Relaxed structures: F-43m CuI(100) on F-43m InP(100)

2 cells of CuI(100) on 2 of InP(100), with [001] along [001]; the film is strained by −1.7% and −1.7% in the plane and +2.5% along its normal. The learned potential PET-MAD placed the film on the substrate, for up to three pairs of terminations. DFT then relaxed up to 6 Å on each side of the interface, with the rest of the substrate held and the rest of the film rigid, and the same atoms of each slab alone.

The interface (14 Cu, 14 I, 16 In and 16 P atoms), relaxed in r2SCAN+rVV10:
60
Lattice="4.162 4.162 0 -4.162 4.162 0 0 0 56" pbc="T T F"
In -0.001 0.005 6.77
P 0.001 2.387 6.978
P 0.001 5.946 6.975
In -2.08 6.242 8.53
In 2.078 6.242 8.531
P -2.088 4.161 10.018
P 2.088 4.16 10.019
In 0 0 11.482
In 0 4.162 11.482
P 0 2.081 12.954
P 0 6.243 12.954
In -2.081 2.081 14.425
In 2.081 2.081 14.425
P -2.081 4.162 15.897
P 2.081 4.162 15.897
In 0 0 17.368
In 0 4.162 17.368
P 0 2.081 18.84
P 0 6.243 18.84
In -2.081 2.081 20.311
In 2.081 2.081 20.311
P -2.081 4.162 21.783
P 2.081 4.162 21.783
In 0 0 23.254
In 0 4.162 23.254
P 0.001 2.086 24.723
P 0.001 6.238 24.723
In -2.081 2.08 26.19
In -2.08 6.243 26.19
P -2.271 4.161 27.687
P 2.273 4.161 27.687
In 0.001 4.16 28.639
Cu -4.161 4.162 28.841
I -0.001 2.01 30.725
I -0.001 6.307 30.725
Cu -2.081 6.233 32.238
Cu 2.081 6.233 32.238
I -2.083 4.153 33.775
I 2.077 4.153 33.776
Cu -0.003 4.153 35.301
Cu -0.003 8.315 35.301
I -0.003 2.072 36.835
I -0.003 6.234 36.835
Cu -2.084 6.234 38.37
Cu 2.078 6.234 38.37
I -2.084 4.153 39.904
I 2.078 4.153 39.904
Cu -0.003 4.153 41.439
Cu -0.003 8.315 41.439
I -0.003 2.072 42.973
I -0.003 6.234 42.973
Cu -2.084 6.234 44.508
Cu 2.078 6.234 44.508
I -2.084 4.161 46.017
I 2.079 4.162 46.065
Cu -0.007 0.046 47.713
Cu -0.012 4.198 47.709
Cu -2.083 5.486 48.37
I -0.128 2.127 49.245
I 0.133 6.286 49.232

The strained slab of F-43m CuI(100) alone (14 Cu and 14 I atoms), relaxed in r2SCAN+rVV10:
28
Lattice="4.162 4.162 0 -4.162 4.162 0 0 0 32" pbc="T T F"
I 0.045 2.207 6.666
I 0.05 6.106 6.663
Cu 3.406 4.154 7.526
Cu -2.034 2.073 8.192
Cu -2.033 6.225 8.189
I -2.077 4.151 9.837
I 2.085 4.15 9.883
Cu -0.004 4.149 11.393
Cu -0.004 8.311 11.393
I -0.004 2.068 12.927
I -0.004 6.23 12.927
Cu -2.085 6.23 14.461
Cu 2.077 6.23 14.461
I -2.085 4.149 15.996
I 2.077 4.149 15.996
Cu -0.004 4.149 17.53
Cu -0.004 8.311 17.53
I -0.004 2.068 19.065
I -0.004 6.23 19.065
Cu -2.085 6.23 20.599
Cu 2.077 6.23 20.599
I -2.085 4.157 22.109
I 2.078 4.158 22.157
Cu -0.008 0.042 23.805
Cu -0.013 4.194 23.8
Cu -2.084 5.482 24.462
I -0.129 2.123 25.337
I 0.132 6.282 25.324

The interface (14 Cu, 14 I, 16 In and 16 P atoms), relaxed in r2SCAN+rVV10:
60
Lattice="4.162 4.162 0 -4.162 4.162 0 0 0 60.48" pbc="T T F"
P 0.004 6.188 7.425
In -1.606 6.25 9.247
In 1.603 6.253 9.257
P -2.086 4.17 10.659
P 2.081 4.167 10.655
In -0.002 4.137 12.15
In -0.003 0.025 12.154
P 0 2.081 13.618
P 0 6.243 13.618
In -2.081 2.081 15.09
In 2.081 2.081 15.09
P -2.081 4.162 16.561
P 2.081 4.162 16.561
In 0 0 18.033
In 0 4.162 18.033
P 0 2.081 19.504
P 0 6.243 19.504
In -2.081 2.081 20.976
In 2.081 2.081 20.976
P -2.081 4.162 22.447
P 2.081 4.162 22.447
In 0 0 23.919
In 0 4.162 23.919
P 0 2.081 25.39
P 0 6.243 25.39
In -2.064 6.244 26.859
In 2.064 6.244 26.859
P -2.082 4.163 28.335
P 2.08 4.163 28.334
In -0.001 0.3 29.781
In -0.001 3.864 29.781
P 0 2.081 31.507
I 0 6.244 31.497
Cu -1.801 2.082 32.749
Cu 1.803 2.079 32.747
I -2.082 4.162 34.342
I 2.08 4.161 34.341
Cu 0 4.164 35.866
Cu -0.002 8.318 35.866
I -0.003 2.079 37.395
I -0.003 6.241 37.395
Cu 2.078 2.079 38.93
Cu 2.078 6.241 38.93
I -2.084 4.16 40.464
I 2.078 4.16 40.464
Cu -0.003 4.16 41.999
Cu 4.159 4.16 41.999
I -0.003 2.079 43.533
I -0.003 6.241 43.533
Cu 2.078 2.079 45.068
Cu 2.078 6.241 45.068
I -2.084 4.16 46.602
I 2.078 4.16 46.602
Cu 0.008 4.167 48.136
Cu 4.146 4.165 48.137
I 0.003 2.083 49.677
I 0.006 6.244 49.679
Cu -2.075 2.86 50.963
Cu -2.08 5.461 50.955
I -2.076 4.166 53.065

The strained slab of F-43m CuI(100) alone (14 Cu and 14 I atoms), relaxed in r2SCAN+rVV10:
28
Lattice="4.162 4.162 0 -4.162 4.162 0 0 0 35.84" pbc="T T F"
I 0.003 6.259 6.856
Cu -1.307 6.244 8.951
Cu 1.29 6.24 8.966
I -2.082 4.166 10.238
I 2.079 4.162 10.239
Cu 0.002 0.009 11.779
Cu 0.001 4.147 11.78
I -0.005 2.078 13.314
I -0.005 6.24 13.314
Cu 2.076 2.078 14.848
Cu 2.076 6.24 14.848
I -2.086 4.159 16.383
I 2.076 4.159 16.383
Cu -0.005 4.159 17.917
Cu 4.157 4.159 17.917
I -0.005 2.078 19.452
I -0.005 6.24 19.452
Cu 2.076 2.078 20.986
Cu 2.076 6.24 20.986
I -2.086 4.159 22.521
I 2.076 4.159 22.521
Cu 0.005 4.166 24.055
Cu 4.144 4.165 24.056
I 0.001 2.082 25.595
I 0.003 6.243 25.598
Cu -2.077 2.859 26.881
Cu -2.083 5.46 26.874
I -2.079 4.165 28.984

The interface (14 Cu, 14 I, 16 In and 16 P atoms), relaxed in r2SCAN+rVV10:
60
Lattice="4.162 4.162 0 -4.162 4.162 0 0 0 60.48" pbc="T T F"
In -0.001 0.005 7.819
P 0.001 2.387 8.027
P 0.001 5.946 8.024
In -2.08 6.242 9.579
In 2.078 6.242 9.58
P -2.088 4.161 11.068
P 2.088 4.16 11.068
In 0 0 12.531
In 0 4.162 12.531
P 0 2.081 14.003
P 0 6.243 14.003
In -2.081 2.081 15.474
In 2.081 2.081 15.474
P -2.081 4.162 16.946
P 2.081 4.162 16.946
In 0 0 18.417
In 0 4.162 18.417
P 0 2.081 19.889
P 0 6.243 19.889
In -2.081 2.081 21.36
In 2.081 2.081 21.36
P -2.081 4.162 22.832
P 2.081 4.162 22.832
In 0 0 24.303
In 0 4.162 24.303
P -0.003 2.013 25.777
P -0.002 6.312 25.778
In -2.083 2.087 27.279
In 2.078 2.086 27.279
P -1.119 4.168 28.563
P 1.114 4.168 28.562
I -0.001 8.106 30.781
In 0.001 4.138 30.995
Cu -2.207 4.035 32.408
Cu 2.21 4.035 32.411
I -2.092 6.112 33.944
I 2.083 6.113 33.944
Cu -0.005 1.953 35.471
Cu -0.004 6.107 35.461
I -0.006 4.03 36.998
I -0.006 8.192 36.998
Cu -2.087 4.03 38.533
Cu 2.075 4.03 38.533
I -2.087 6.111 40.067
I 2.075 6.111 40.067
Cu -0.006 1.949 41.602
Cu -0.006 6.111 41.602
I -0.006 4.03 43.136
I -0.006 8.192 43.136
Cu -2.087 4.03 44.671
Cu 2.075 4.03 44.671
I -2.087 6.111 46.205
I 2.075 6.111 46.205
Cu -0.019 1.954 47.74
Cu 0.005 6.118 47.739
I 0 4.034 49.28
I 0.002 8.195 49.282
Cu 2.079 3.25 50.558
Cu -2.078 4.811 50.566
I -2.08 6.117 52.668
